Relaxed point defects in TeS2 (R-3m)

Each is one defect in a periodic cell, named by the atoms that it adds and removes. Nearby atoms may have rearranged, and its site needn't be the most stable one. Unless it was free, the lattice is the bulk crystal's, which may come from another functional.

One interstitial Ag atom (AgS32Te16, atomic moments summing to 0.6 μB), loosely relaxed in r2SCAN+rVV10:
49
Lattice="7.5889 -4.3814 -6.0011 0 8.7629 -6.0011 7.5889 4.3814 6.0011" pbc="T T T"
S 9.44 7.489 -7.586
S 7.709 4.399 -7.533
S 11.378 4.436 -7.538
Te 9.415 -1.114 -6.053
Te 5.701 5.393 -5.963
Te 9.418 5.495 -6.029
Te 7.692 2.2 -5.918
Te 1.93 5.428 -5.892
Te 11.402 8.693 -5.879
S 9.37 -3.173 -4.526
S 7.66 0.039 -4.489
S 9.419 3.167 -4.454
S 5.814 3.375 -4.487
S 3.767 6.414 -4.498
S 0.134 6.596 -4.496
S 7.471 6.598 -4.497
S 9.509 9.825 -4.526
S 13.248 9.778 -4.52
S 11.384 6.711 -4.412
S 1.963 -0.987 -1.641
S 5.62 -1.012 -1.641
S 3.783 2.077 -1.646
S 7.558 2.112 -1.624
S 11.436 2.225 -1.585
S 13.164 5.4 -1.624
S 1.988 5.5 -1.59
S 5.647 5.523 -1.598
S 9.587 5.458 -1.632
S 11.429 8.572 -1.604
S 5.734 11.869 -1.58
S 7.42 8.722 -1.543
Te 3.779 0.003 -0.303
Te 11.372 6.511 -0.245
Te 7.54 0.011 -0.101
Te 9.545 3.274 -0.052
Te 13.184 3.271 -0.103
Te 3.798 6.465 -0.092
Te 5.796 3.248 -0.044
Te 7.485 6.639 -0.009
Te 5.72 9.846 -0.016
S 5.809 1.206 1.477
S 11.332 4.231 1.468
S 7.57 4.334 1.487
S 3.802 4.356 1.486
S 5.765 7.567 1.533
S 9.392 7.781 1.513
Ag 3.793 2.152 2.883
S 7.577 6.527 4.383
Te 7.627 4.401 5.906

One interstitial Ag atom (AgS32Te16, charge +2, atomic moments summing to 0.7 μB), loosely relaxed in r2SCAN+rVV10:
49
Lattice="7.5889 -4.3814 -6.0011 0 8.7629 -6.0011 7.5889 4.3814 6.0011" pbc="T T T"
S 7.752 4.303 -7.608
S 9.491 7.516 -7.632
Te 9.51 5.385 -6.114
Te 5.703 -1.031 -5.969
Te 7.607 2.325 -6.047
Te 11.337 8.738 -6.023
Te 5.636 5.533 -5.933
Te 13.355 5.581 -5.921
S 9.375 -3.185 -4.507
S 3.96 -0.051 -4.548
S 7.494 -0.108 -4.537
S 9.432 3.233 -4.54
S 5.827 3.411 -4.517
S 3.977 6.517 -4.49
S 11.467 6.63 -4.489
S 15.054 6.608 -4.469
S 7.511 6.686 -4.54
S 9.479 9.688 -4.529
S 1.968 5.469 -1.658
S 1.979 -1.088 -1.595
S 5.577 -1.003 -1.61
S 3.766 2.089 -1.639
S 11.156 2.14 -1.63
S 7.627 2.333 -1.629
S 5.545 5.434 -1.633
S 9.621 5.374 -1.591
S 13.171 5.601 -1.61
S 11.223 8.694 -1.577
S 3.705 8.766 -1.639
S 7.678 8.897 -1.567
Te 3.813 -0.042 -0.213
Te 9.526 3.259 -0.206
Te 3.727 6.452 -0.206
Te 11.409 6.508 -0.154
Te 1.858 3.179 -0.137
Te 5.75 3.358 -0.086
Te 9.438 9.728 -0.078
Te 7.589 0.017 0.003
Te 7.505 6.637 0.13
S 13.25 1.152 1.443
S 5.889 1.204 1.521
S 3.782 4.396 1.468
S 7.417 4.539 1.506
S 5.735 7.671 1.521
S 9.293 7.664 1.524
Ag 3.842 2.165 2.87
S 5.747 3.235 4.378
S 7.721 6.466 4.359
Te 7.6 4.43 5.911

One interstitial Cl atom (ClS32Te16, charge -1), loosely relaxed in r2SCAN+rVV10:
49
Lattice="7.5889 -4.3814 -6.0011 0 8.7629 -6.0011 7.5889 4.3814 6.0011" pbc="T T T"
S 9.607 5.386 -10.202
Cl 11.437 6.573 -8.237
S 7.36 4.502 -7.756
Te 5.651 5.515 -6.368
Te 9.393 5.642 -6.26
Te 7.615 -4.344 -5.964
Te 3.805 2.221 -5.963
Te 7.599 2.181 -5.932
Te 1.87 5.546 -5.895
Te 3.676 8.8 -5.664
Te 9.624 -0.985 -5.637
S 11.326 6.581 -4.749
S 9.429 3.488 -4.598
S 13.232 3.542 -4.589
S 7.8 6.498 -4.641
S 13.037 9.717 -4.575
S 5.643 3.171 -4.522
S 2.066 3.327 -4.52
S 7.656 0.335 -4.352
S 3.534 6.456 -4.385
S 11.337 0.017 -4.18
S 5.754 9.914 -4.231
S 9.053 -0.897 -1.664
S 11.675 2.315 -1.68
S 7.52 8.486 -1.707
S 5.562 -1.108 -1.594
S 13.391 5.343 -1.607
S 9.32 5.492 -1.631
S 3.848 8.254 -1.634
S 11.441 8.81 -1.632
S 7.354 2.173 -1.451
S 5.708 5.343 -1.489
S 1.922 -0.917 -1.398
S 0.109 2.278 -1.44
S 2.04 5.292 -1.392
S 3.805 2.187 -1.216
Te 11.585 0.013 -0.27
Te 7.569 6.507 -0.285
Te 5.553 9.669 -0.286
Te 13.341 3.318 -0.22
Te 7.541 0.006 -0.063
Te 3.816 6.523 0.044
Te 9.47 3.296 0.077
Te 5.742 3.132 0.322
S 9.626 1.064 1.362
S 7.508 10.843 1.424
S 11.254 4.462 1.494
S 7.839 4.211 1.622
S 6.129 3.594 4.39

One interstitial Cl atom (ClS32Te16, charge +1), loosely relaxed in r2SCAN+rVV10:
49
Lattice="7.5889 -4.3814 -6.0011 0 8.7629 -6.0011 7.5889 4.3814 6.0011" pbc="T T T"
Te 7.396 4.248 -11.572
S 8.816 4.95 -9.376
Cl 6.863 3.945 -7.629
S 9.288 1.144 -7.536
S 5.728 7.553 -7.483
Te 9.59 5.543 -6.425
Te 9.545 -0.946 -6.013
Te 7.571 8.676 -5.97
Te 7.523 1.985 -5.895
Te 11.343 2.284 -5.88
Te 11.319 8.792 -5.946
Te 3.7 2.217 -5.693
Te 5.525 5.543 -5.746
S 9.577 3.375 -4.558
S 11.054 6.45 -4.639
S 11.27 0.196 -4.51
S 7.604 6.58 -4.513
S 5.813 9.719 -4.505
S 7.721 0.006 -4.401
S 13.145 3.244 -4.414
S 9.489 9.841 -4.409
S 1.865 3.155 -4.345
S 5.488 3.226 -4.259
S 14.917 6.524 -4.289
S 3.856 6.612 -4.332
S 13.111 9.683 -4.303
S 9.61 -1.048 -1.658
S 3.899 8.867 -1.653
S 3.842 2.118 -1.573
S 7.514 2.205 -1.599
S 5.813 5.341 -1.607
S 15.034 2.109 -1.453
S 11.469 2.208 -1.529
S 9.4 5.451 -1.457
S 7.59 8.815 -1.518
S 13.333 5.262 -1.436
S 11.185 8.852 -1.399
S 9.405 11.955 -1.421
S 5.808 12.058 -1.376
Te 5.808 3.299 -0.237
Te 13.317 3.175 -0.122
Te 9.443 9.93 -0.071
Te 3.925 0.071 0.022
Te 7.623 6.486 0.016
Te 5.703 9.839 0.009
Te 9.514 3.348 0.087
S 7.605 4.375 1.515
S 11.197 4.409 1.655
S 2.744 1.624 1.819

One interstitial Cl atom (ClS32Te16, charge +3), loosely relaxed in r2SCAN+rVV10:
49
Lattice="7.5889 -4.3814 -6.0011 0 8.7629 -6.0011 7.5889 4.3814 6.0011" pbc="T T T"
Te 7.635 4.244 -11.821
S 7.481 6.639 -8.606
Cl 8.297 3.72 -8.1
S 5.749 0.804 -7.362
S 9.369 0.808 -7.309
S 7.564 -2.22 -7.174
Te 9.563 5.442 -6.143
Te 7.598 2.106 -5.973
Te 5.73 5.454 -6.022
Te 3.826 2.304 -5.928
Te 5.641 -1.114 -5.777
Te 7.533 8.819 -5.84
Te 9.447 -1.021 -5.713
Te 11.363 2.189 -5.679
S 3.934 6.445 -4.736
S 11.104 6.511 -4.585
S 1.985 3.452 -4.542
S 0.358 6.302 -4.501
S 7.51 6.577 -4.488
S 5.691 9.685 -4.523
S 9.386 9.762 -4.459
S 13.158 3.293 -4.38
S 5.627 3.449 -4.421
S 9.548 3.374 -4.419
S 2.324 9.46 -4.43
S 12.842 9.518 -4.374
S 7.591 0.384 -4.299
S 11.349 0.273 -4.217
S 9.254 -1.316 -1.936
S 5.82 -1.186 -1.823
S 11.568 8.377 -1.616
S 7.367 8.624 -1.578
S 7.319 2.206 -1.507
S 5.802 5.391 -1.497
S 9.431 5.496 -1.472
S 3.941 8.935 -1.53
S 11.66 2.266 -1.397
S 3.543 2.355 -1.432
Te 3.69 0.111 -0.222
Te 11.446 -0.006 -0.081
Te 7.582 6.482 -0.097
Te 9.467 9.754 -0.111
Te 5.779 3.305 -0.036
Te 5.667 9.724 0.013
Te 9.5 3.35 0.16
S 7.639 4.317 1.559
S 11.114 4.182 1.74
S 9.213 3.499 4.472
S 5.913 3.338 4.57

One interstitial Cl atom (ClS32Te16, charge +5), loosely relaxed in r2SCAN+rVV10:
49
Lattice="7.5889 -4.3814 -6.0011 0 8.7629 -6.0011 7.5889 4.3814 6.0011" pbc="T T T"
Te 7.625 4.234 -11.822
S 5.441 5.106 -9.479
S 6.857 6.382 -8.706
Cl 8.351 3.759 -8.071
S 13.322 7.694 -7.35
S 7.499 -2.26 -7.253
Te 7.696 2.076 -6.093
Te 9.599 5.413 -6.059
Te 9.46 -1.139 -5.964
Te 3.814 2.159 -5.989
Te 13.259 5.405 -5.954
Te 11.269 8.731 -5.929
Te 7.587 8.808 -5.926
Te 5.723 5.531 -5.809
Te 5.688 -1.015 -5.699
S 9.466 3.264 -4.582
S 3.855 6.463 -4.601
S 13.146 3.165 -4.482
S 5.626 3.444 -4.502
S 0.45 6.3 -4.54
S 5.694 9.777 -4.497
S 7.573 0.31 -4.397
S 11.095 6.365 -4.436
S 7.532 6.539 -4.411
S 2.205 9.606 -4.386
S 9.279 9.751 -4.377
S 3.846 0.407 -4.34
S 11.862 8.595 -2.048
S 5.697 -0.896 -1.878
S 5.743 5.407 -1.574
S 7.386 8.773 -1.572
S 9.765 -0.958 -1.509
S 7.769 2.221 -1.467
S 3.553 2.255 -1.504
S 1.768 5.152 -1.51
S 9.418 5.315 -1.493
S 3.974 8.903 -1.51
S 13.23 5.033 -1.408
S 11.407 2.149 -1.305
Te 9.43 9.757 -0.258
Te 3.75 0.09 0.015
Te 9.417 3.253 0.045
Te 5.674 3.378 0.004
Te 3.882 6.509 0.013
Te 7.575 6.467 -0.032
S 9.541 7.727 1.391
S 7.431 4.41 1.545
S 3.924 4.494 1.541
S 9.178 3.458 4.522

One interstitial Cl atom (ClS32Te16, charge +7), relaxed in r2SCAN+rVV10:
49
Lattice="7.5889 -4.3814 -6.0011 0 8.7629 -6.0011 7.5889 4.3814 6.0011" pbc="T T T"
Te 7.633 4.342 -11.813
S 5.208 4.746 -8.891
Cl 8.07 4.043 -7.911
Te 7.756 2.064 -6.099
Te 9.699 5.412 -6.049
Te 11.439 8.686 -6.046
Te 7.537 8.672 -5.94
Te 3.736 8.797 -5.875
Te 5.621 5.402 -5.431
S 9.557 3.258 -4.608
S 11.374 0.125 -4.473
S 7.726 0.19 -4.526
S 3.774 0.349 -4.536
S 11.166 6.467 -4.45
S 5.71 9.637 -4.457
S 5.657 3.251 -4.377
S 7.485 6.446 -4.372
S 0.307 6.385 -4.343
S 2.156 9.675 -4.337
S 3.834 6.443 -4.216
S 9.618 9.869 -4.247
S 6.46 -2.265 -3.126
S 10.911 9.706 -2.599
S 5.898 -0.767 -1.982
S 13.287 5.124 -1.602
S 1.855 5.206 -1.57
S 5.778 5.228 -1.554
S 9.513 5.298 -1.581
S 9.775 -0.9 -1.513
S 3.848 2.128 -1.454
S 11.474 2.116 -1.519
S 4.003 8.931 -1.53
S 7.486 8.87 -1.476
S 15.131 2.037 -1.415
S 7.613 2.126 -1.441
S 5.797 12.013 -1.391
Te 13.321 3.256 -0.13
Te 11.324 6.512 -0.102
Te 5.749 3.205 -0.004
Te 9.504 3.33 0.001
Te 7.549 6.409 -0.01
Te 3.909 6.452 -0.018
Te 5.727 9.769 0.039
Te 1.971 3.327 0.052
Te 9.36 9.758 0.121
S 7.666 4.438 1.537
S 5.663 7.446 1.506
S 9.522 7.592 1.475
S 9.178 3.454 4.645

One interstitial Cl atom (ClS32Te16, atomic moments summing to 0.7 μB), loosely relaxed in r2SCAN+rVV10:
49
Lattice="7.5889 -4.3814 -6.0011 0 8.7629 -6.0011 7.5889 4.3814 6.0011" pbc="T T T"
S 9.512 5.333 -10.223
Cl 11.415 6.601 -8.331
S 7.324 4.544 -7.757
Te 5.64 5.514 -6.33
Te 9.385 5.623 -6.254
Te 7.605 -4.349 -5.958
Te 3.805 2.225 -5.958
Te 7.591 2.191 -5.934
Te 1.886 5.505 -5.891
Te 9.6 -0.956 -5.661
Te 3.679 8.782 -5.676
S 11.336 6.573 -4.788
S 9.422 3.523 -4.596
S 13.236 3.548 -4.586
S 7.811 6.524 -4.622
S 13.029 9.683 -4.593
S 5.64 3.174 -4.519
S 2.036 3.331 -4.501
S 7.658 0.36 -4.352
S 3.507 6.447 -4.374
S 11.333 0.053 -4.216
S 5.824 9.852 -4.231
S 9.042 -0.91 -1.671
S 11.699 2.314 -1.703
S 3.864 8.271 -1.652
S 7.534 8.438 -1.712
S 13.373 5.351 -1.582
S 9.317 5.468 -1.609
S 11.437 8.843 -1.621
S 5.565 -1.059 -1.528
S 5.693 5.308 -1.451
S 1.962 -0.889 -1.368
S 7.355 2.176 -1.415
S 0.121 2.275 -1.446
S 2.028 5.292 -1.398
S 3.81 2.186 -1.205
Te 11.559 0.004 -0.305
Te 5.581 9.662 -0.294
Te 13.348 3.295 -0.228
Te 7.581 6.515 -0.242
Te 7.57 0.012 -0.009
Te 3.812 6.538 0.036
Te 9.484 3.325 0.062
Te 5.733 3.15 0.305
S 9.666 1.015 1.355
S 7.492 10.869 1.414
S 11.277 4.484 1.485
S 7.862 4.185 1.627
S 6.136 3.573 4.361

One interstitial Cl atom (ClS32Te16, charge +2, atomic moments summing to 0.7 μB), relaxed in r2SCAN+rVV10:
49
Lattice="7.5889 -4.3814 -6.0011 0 8.7629 -6.0011 7.5889 4.3814 6.0011" pbc="T T T"
Te 7.515 4.315 -11.864
S 7.591 2.25 -10.467
S 5.991 5.514 -10.381
Cl 7.495 4.317 -7.722
S 13.144 7.714 -7.41
Te 3.839 8.489 -6.171
Te 9.502 -0.955 -5.852
Te 7.533 2.152 -5.872
Te 5.603 5.344 -5.947
Te 9.47 5.529 -5.881
Te 11.322 8.765 -5.942
S 11.21 0.248 -4.45
S 13.19 3.2 -4.455
S 9.403 3.398 -4.496
S 3.992 6.434 -4.5
S 7.614 6.512 -4.482
S 5.689 9.694 -4.471
S 5.774 3.368 -4.404
S 11.144 6.419 -4.418
S 9.215 9.899 -4.353
S 7.595 0.288 -4.343
S 1.93 8.909 -3.991
S 10.387 -2.481 -3.747
S 5.547 -1.104 -1.613
S 5.523 5.28 -1.56
S 4.011 8.775 -1.609
S 9.573 11.776 -1.589
S 3.639 2.186 -1.469
S 7.288 2.207 -1.515
S 14.984 2.352 -1.525
S 1.859 5.326 -1.52
S 13.063 5.436 -1.478
S 11.269 8.556 -1.51
S 7.531 8.844 -1.506
S 9.662 -0.835 -1.442
S 11.447 2.118 -1.389
S 9.533 5.467 -1.422
Te 5.568 3.213 -0.097
Te 3.792 6.518 -0.12
Te 13.306 3.189 -0.033
Te 11.281 6.455 -0.005
Te 5.595 9.738 -0.049
Te 9.359 9.788 -0.042
Te 7.498 0.129 0.086
Te 9.44 3.338 0.243
Te 7.561 6.534 0.217
S 7.535 4.429 1.622
S 9.202 7.587 1.642
S 11.102 4.285 1.678

One interstitial Cl atom (ClS32Te16, charge +4, atomic moments summing to 0.7 μB), loosely relaxed in r2SCAN+rVV10:
49
Lattice="7.5889 -4.3814 -6.0011 0 8.7629 -6.0011 7.5889 4.3814 6.0011" pbc="T T T"
Te 7.653 4.235 -11.792
Cl 7.742 4.159 -8.016
S 7.55 -2.25 -7.246
Te 7.544 2.076 -6.15
Te 5.692 5.349 -5.959
Te 9.551 5.449 -5.972
Te 5.649 -1.145 -5.857
Te 9.459 -1.013 -5.858
Te 3.738 2.224 -5.947
Te 11.397 2.144 -5.835
Te 7.541 8.824 -5.798
S 3.965 6.428 -4.63
S 1.992 3.402 -4.464
S 5.742 3.385 -4.475
S 9.501 3.371 -4.539
S 11.145 6.491 -4.499
S 5.7 9.69 -4.459
S 7.594 0.415 -4.433
S 13.112 3.236 -4.423
S 0.361 6.373 -4.388
S 7.586 6.488 -4.441
S 2.317 9.507 -4.414
S 12.871 9.539 -4.356
S 9.39 9.757 -4.431
S 11.322 0.269 -4.321
S 7.608 -1.801 -2.768
S 5.898 -1.208 -1.912
S 9.289 -1.137 -1.894
S 7.347 2.152 -1.472
S 3.593 2.29 -1.465
S 1.797 5.176 -1.485
S 13.263 5.159 -1.454
S 5.842 5.355 -1.49
S 11.529 8.403 -1.547
S 7.428 8.609 -1.503
S 3.964 8.943 -1.51
S 11.637 2.201 -1.421
S 9.448 5.503 -1.445
S 5.929 12.077 -1.414
Te 3.705 0.09 -0.18
Te 11.51 -0.01 -0.072
Te 5.792 3.266 0.014
Te 7.582 6.49 -0.044
Te 5.662 9.713 0.029
Te 9.481 9.773 0.027
Te 9.494 3.293 0.213
S 7.632 4.261 1.6
S 11.136 4.17 1.736
S 9.24 3.451 4.518

One interstitial Cl atom (ClS32Te16, charge +6, atomic moments summing to 0.6 μB), loosely relaxed in r2SCAN+rVV10:
49
Lattice="7.5889 -4.3814 -6.0011 0 8.7629 -6.0011 7.5889 4.3814 6.0011" pbc="T T T"
Te 7.654 4.362 -11.81
S 6.519 6.082 -8.691
S 5.617 4.019 -8.565
Cl 8.567 3.818 -8.084
S 7.566 -2.241 -7.269
S 13.316 7.775 -7.304
Te 9.667 5.411 -6.119
Te 7.748 2.102 -6.014
Te 9.51 -1.112 -5.949
Te 5.68 -0.976 -5.733
Te 11.304 8.71 -5.749
Te 5.628 5.525 -5.485
S 9.525 3.334 -4.572
S 3.885 0.454 -4.451
S 0.356 6.364 -4.452
S 9.129 9.543 -4.509
S 5.611 3.432 -4.362
S 11.084 6.406 -4.443
S 7.47 6.592 -4.441
S 2.264 9.671 -4.43
S 7.59 0.339 -4.349
S 3.793 6.59 -4.35
S 4.932 -1.559 -2.594
S 11.294 8.8 -2.417
S 5.696 5.467 -1.589
S 9.861 -0.862 -1.464
S 3.589 2.266 -1.51
S 7.858 2.267 -1.541
S 1.824 5.218 -1.475
S 9.601 5.254 -1.546
S 7.448 8.944 -1.538
S 4.028 8.955 -1.534
S 13.318 5.073 -1.432
S 11.46 2.167 -1.279
Te 7.579 0.061 -0.167
Te 11.364 6.57 -0.108
Te 9.424 9.877 -0.065
Te 3.829 0.143 -0.03
Te 9.521 3.314 -0.029
Te 5.735 3.415 -0.019
Te 3.922 6.531 -0.026
Te 7.568 6.562 -0.027
Te 5.741 9.899 0.018
S 5.753 1.08 1.418
S 9.526 7.683 1.395
S 3.987 4.508 1.503
S 7.479 4.515 1.487
S 5.742 7.55 1.471
S 9.185 3.492 4.588

One interstitial Na atom (NaS32Te16, charge +1), loosely relaxed in r2SCAN+rVV10:
49
Lattice="7.5889 -4.3814 -6.0011 0 8.7629 -6.0011 7.5889 4.3814 6.0011" pbc="T T T"
S 5.859 5.428 -10.467
S 5.579 7.512 -7.685
S 7.465 4.391 -7.593
S 13.158 7.642 -7.493
Te 5.675 5.369 -6.206
Te 9.449 -1.017 -6.066
Te 7.547 -4.309 -5.969
Te 7.594 2.277 -5.976
Te 1.864 5.566 -5.984
Te 11.386 8.7 -6.032
Te 9.468 5.529 -5.786
S 9.348 -3.187 -4.586
S 11.24 -0.073 -4.603
S 3.693 6.649 -4.557
S 7.75 0.043 -4.54
S 5.821 3.217 -4.518
S 9.347 3.343 -4.464
S 0.147 6.635 -4.466
S 7.686 6.613 -4.456
S 11.228 6.522 -4.384
S 9.301 9.888 -4.44
Na 3.783 10.822 -3.083
S 3.933 2.148 -1.753
S 5.594 5.411 -1.667
S 2.055 5.548 -1.661
S 7.507 2.152 -1.648
S 14.991 2.183 -1.623
S 13.164 5.359 -1.613
S 11.487 8.653 -1.622
S 9.609 -0.986 -1.512
S 11.473 2.095 -1.546
S 9.601 5.451 -1.543
S 3.99 8.637 -1.536
S 7.475 8.847 -1.532
Te 3.811 -0.184 -0.252
Te 5.646 3.139 -0.316
Te 3.841 6.437 -0.219
Te 13.26 3.208 -0.149
Te 11.423 6.474 -0.109
Te 7.628 0.088 0.046
Te 5.733 9.698 0.009
Te 9.465 3.386 0.07
Te 7.646 6.613 0.128
S 5.77 1.03 1.41
S 11.253 4.356 1.518
S 7.691 4.476 1.527
S 9.411 7.673 1.533
S 5.844 7.631 1.558
S 9.569 3.182 4.348

One interstitial Zn atom (S32Te16Zn, charge +2), loosely relaxed in r2SCAN+rVV10:
49
Lattice="7.5889 -4.3814 -6.0011 0 8.7629 -6.0011 7.5889 4.3814 6.0011" pbc="T T T"
S 9.533 5.469 -10.432
S 5.786 1.068 -7.508
S 9.343 1.112 -7.472
S 7.515 4.222 -7.531
S 9.381 7.605 -7.506
Te 7.568 2.117 -6.08
Te 5.665 5.304 -6.097
Te 7.55 8.638 -6.102
Te 0.108 8.713 -6.006
Te 9.454 -1.049 -5.869
Te 1.869 5.563 -5.922
Te 9.524 5.568 -5.865
Te 11.378 2.247 -5.816
Te 11.31 8.822 -5.813
S 5.517 3.354 -4.497
S 3.709 6.623 -4.496
S 7.642 6.636 -4.483
S 7.775 -0.128 -4.406
S 13.255 3.232 -4.432
S 9.701 3.299 -4.383
S 0.183 6.545 -4.442
S 11.236 6.647 -4.391
S 5.59 9.711 -4.373
S 13.164 9.846 -4.387
S 9.582 9.884 -4.384
S 11.241 0.074 -4.274
S 7.574 2.106 -1.895
S 3.875 2.128 -1.813
S 5.772 5.376 -1.821
S 5.762 -1.08 -1.567
S 7.452 8.718 -1.551
S 11.494 8.67 -1.584
S 11.482 2.245 -1.465
S 15.075 2.16 -1.478
S 9.443 5.447 -1.529
S 3.887 8.758 -1.487
S 5.741 11.95 -1.522
Te 5.753 3.213 -0.831
Te 5.717 9.715 -0.119
Te 13.281 3.134 0.046
Te 7.61 6.484 -0.004
Te 11.366 6.596 -0.024
Te 3.86 0.048 0.06
Te 9.546 3.318 0.099
S 9.416 7.665 1.505
S 11.203 4.362 1.574
S 7.685 4.433 1.651
Zn 5.651 3.276 2.141
S 9.378 3.315 4.474

One interstitial Zn atom (S32Te16Zn), loosely relaxed in r2SCAN+rVV10:
49
Lattice="7.5889 -4.3814 -6.0011 0 8.7629 -6.0011 7.5889 4.3814 6.0011" pbc="T T T"
Te 7.591 4.38 -11.995
S 5.721 1.201 -7.563
S 7.44 4.361 -7.536
S 3.767 4.458 -7.504
S 5.764 7.541 -7.514
Te 5.753 5.515 -6.051
Te 3.796 2.195 -5.997
Te 7.411 2.17 -6.01
Te 11.393 2.202 -5.987
Te 5.76 -1.15 -5.932
Te 9.524 5.378 -5.886
Te 13.217 5.432 -5.873
Te 3.815 8.705 -5.767
S 5.73 -3.157 -4.497
S 7.403 0.002 -4.457
S 14.96 6.605 -4.473
S 11.476 0.087 -4.444
S 5.659 3.184 -4.439
S 9.525 3.361 -4.417
S 13.263 3.362 -4.43
S 11.387 6.397 -4.437
S 7.707 6.606 -4.447
S 3.817 6.727 -4.377
S 5.68 9.77 -4.429
S 2.246 9.935 -4.248
Zn 3.814 10.939 -3.011
S 12.936 -1.175 -1.749
S 9.506 -1.005 -1.587
S 11.372 2.039 -1.64
S 7.478 2.159 -1.581
S 3.785 2.383 -1.563
S 1.903 5.41 -1.554
S 5.67 5.417 -1.571
S 9.472 5.573 -1.569
S 3.718 8.665 -1.559
S 0.219 2.154 -1.526
S 7.773 8.758 -1.544
S 9.446 11.927 -1.508
Te 11.359 0.067 -0.234
Te 1.957 3.336 -0.123
Te 5.664 3.382 -0.119
Te 9.428 9.917 -0.088
Te 7.599 0.005 -0.017
Te 9.423 3.243 0.033
Te 7.773 6.587 -0.009
S 9.416 1.224 1.511
S 11.406 4.316 1.49
S 7.744 4.398 1.524
S 9.504 7.55 1.554

One interstitial Zn atom (S32Te16Zn, charge +1, atomic moments summing to 0.7 μB), relaxed in r2SCAN+rVV10:
49
Lattice="7.5889 -4.3814 -6.0011 0 8.7629 -6.0011 7.5889 4.3814 6.0011" pbc="T T T"
Te 7.592 4.381 -11.991
S 5.731 1.187 -7.571
S 7.45 4.366 -7.521
S 3.788 4.468 -7.499
S 5.774 7.548 -7.506
Te 5.769 -1.137 -5.961
Te 3.794 2.192 -5.999
Te 7.418 2.172 -6.015
Te 11.388 2.209 -5.99
Te 5.741 5.494 -6.035
Te 13.209 5.421 -5.86
Te 9.515 5.399 -5.837
Te 3.841 8.691 -5.768
S 5.747 -3.182 -4.517
S 7.43 -0.016 -4.478
S 11.416 0.072 -4.466
S 15.004 6.622 -4.451
S 5.654 3.187 -4.445
S 13.261 3.348 -4.427
S 9.528 3.359 -4.413
S 11.386 6.433 -4.42
S 7.726 6.611 -4.426
S 3.815 6.72 -4.369
S 5.672 9.781 -4.408
S 2.201 9.925 -4.275
S 12.995 -1.156 -1.714
S 9.516 -1.02 -1.601
S 11.372 2.045 -1.646
S 7.456 2.149 -1.592
S 3.787 2.346 -1.586
S 1.902 5.421 -1.56
S 5.667 5.411 -1.581
S 9.469 5.56 -1.572
S 0.171 2.145 -1.543
S 3.777 8.693 -1.536
S 7.75 8.777 -1.531
S 9.425 11.944 -1.486
Te 11.336 0.084 -0.231
Te 5.665 3.364 -0.169
Te 1.973 3.345 -0.133
Te 9.416 9.904 -0.054
Te 7.6 0 -0.012
Te 9.435 3.264 0.017
Te 7.767 6.58 -0.007
S 9.414 1.216 1.501
S 11.382 4.316 1.484
S 7.729 4.387 1.506
S 9.502 7.55 1.557
Zn 3.818 2.194 2.991

One interstitial B atom (BS32Te16, charge +3), loosely relaxed in r2SCAN+rVV10:
49
Lattice="7.5889 -4.3814 -6.0011 0 8.7629 -6.0011 7.5889 4.3814 6.0011" pbc="T T T"
S 9.312 5.429 -10.478
S 5.698 1.135 -7.502
S 3.893 4.359 -7.514
S 7.484 4.351 -7.514
Te 3.804 2.197 -5.978
Te 7.567 2.194 -5.99
Te 5.685 5.421 -5.993
Te 1.956 5.464 -5.952
Te 9.43 5.46 -5.952
Te 5.69 -0.991 -5.923
S 1.894 3.404 -4.466
S 9.501 3.41 -4.466
S 13.277 3.424 -4.478
S 3.645 6.532 -4.462
S 7.739 6.534 -4.464
S 11.428 6.599 -4.528
S 15.134 6.599 -4.526
S 9.656 9.813 -4.478
S 13.277 9.802 -4.509
S 3.901 0.005 -4.442
S 7.474 -0.005 -4.444
S 5.684 3.314 -4.449
S 2.098 -1.007 -1.555
S 9.276 -1.004 -1.556
S 3.632 2.133 -1.601
S 7.738 2.145 -1.601
S 5.696 5.528 -1.608
S 3.8 8.506 -1.574
S 7.581 8.507 -1.576
S 5.687 -1.046 -1.519
S 0.156 2.297 -1.544
S 11.216 2.298 -1.547
S 1.891 5.459 -1.535
S 9.481 5.462 -1.538
Te 5.693 3.291 -0.237
Te 3.787 6.616 -0.056
Te 7.59 6.613 -0.063
Te 3.741 -0.015 -0.041
Te 7.637 -0.023 -0.043
Te 0.046 0.051 -0.016
Te 11.337 0.055 -0.012
Te 1.86 3.23 -0.045
Te 9.52 3.234 -0.05
Te 5.695 9.755 -0.001
S 5.685 1.444 1.738
S 4.125 4.166 1.7
S 7.242 4.164 1.698
B 5.684 3.258 2.459
S 5.69 3.254 4.328

One interstitial B atom (BS32Te16, charge +1), loosely relaxed in r2SCAN+rVV10:
49
Lattice="7.5889 -4.3814 -6.0011 0 8.7629 -6.0011 7.5889 4.3814 6.0011" pbc="T T T"
Te 7.557 4.377 -11.786
S 7.273 4.418 -7.711
S 5.412 7.535 -7.619
Te 5.606 5.454 -6.285
Te 9.383 -0.984 -6.109
Te 7.481 2.266 -6.061
Te 7.575 8.722 -6.051
Te 9.499 5.446 -6.004
Te 1.943 5.46 -5.955
Te 3.855 8.772 -5.873
S 9.485 9.648 -4.76
S 9.326 3.418 -4.601
S 11.325 6.362 -4.638
S 7.764 6.603 -4.62
S 3.883 0.013 -4.47
S 7.815 0.161 -4.519
S 5.796 3.128 -4.532
S 14.922 6.482 -4.547
S 5.61 -3.12 -4.394
S 3.513 6.392 -4.427
S 9.737 -2.893 -4.238
B 11.128 -1.766 -3.47
S 5.126 10.445 -3.498
S 10.104 -1.181 -1.926
S 3.841 8.38 -1.823
S 1.913 5.405 -1.747
S 7.52 8.478 -1.705
S 11.671 2.11 -1.624
S 7.591 2.368 -1.564
S 9.482 5.462 -1.574
S 13.068 5.472 -1.596
S 11.335 8.779 -1.588
S 5.549 5.165 -1.486
S 4.095 1.994 -1.408
S 0.114 2.189 -1.444
S 2.016 -0.785 -1.295
Te 3.722 6.496 -0.361
Te 5.723 9.721 -0.263
Te 11.511 -0.011 -0.246
Te 9.301 3.304 -0.122
Te 7.627 6.646 -0.054
Te 11.452 6.391 -0.013
Te 13.197 3.208 0.052
Te 5.683 3.216 0.245
S 5.665 7.829 1.318
S 9.296 7.765 1.496
S 3.884 4.332 1.641
S 7.874 4.304 1.584
S 6.242 3.509 4.431
